Relaxed crystal structures

Li2HgSiSe4 (I-42m), relaxed in r2SCAN:
{"group": "I-42m", "cell": {"a": 5.771, "c": 11.544}, "sites": [["Li", "4d", 0, 0.5, 0.25], ["Hg", "2a", 0, 0, 0], ["Si", "2b", 0, 0, 0.5], ["Se", "8i", 0.2184, 0.2184, 0.3768]]}
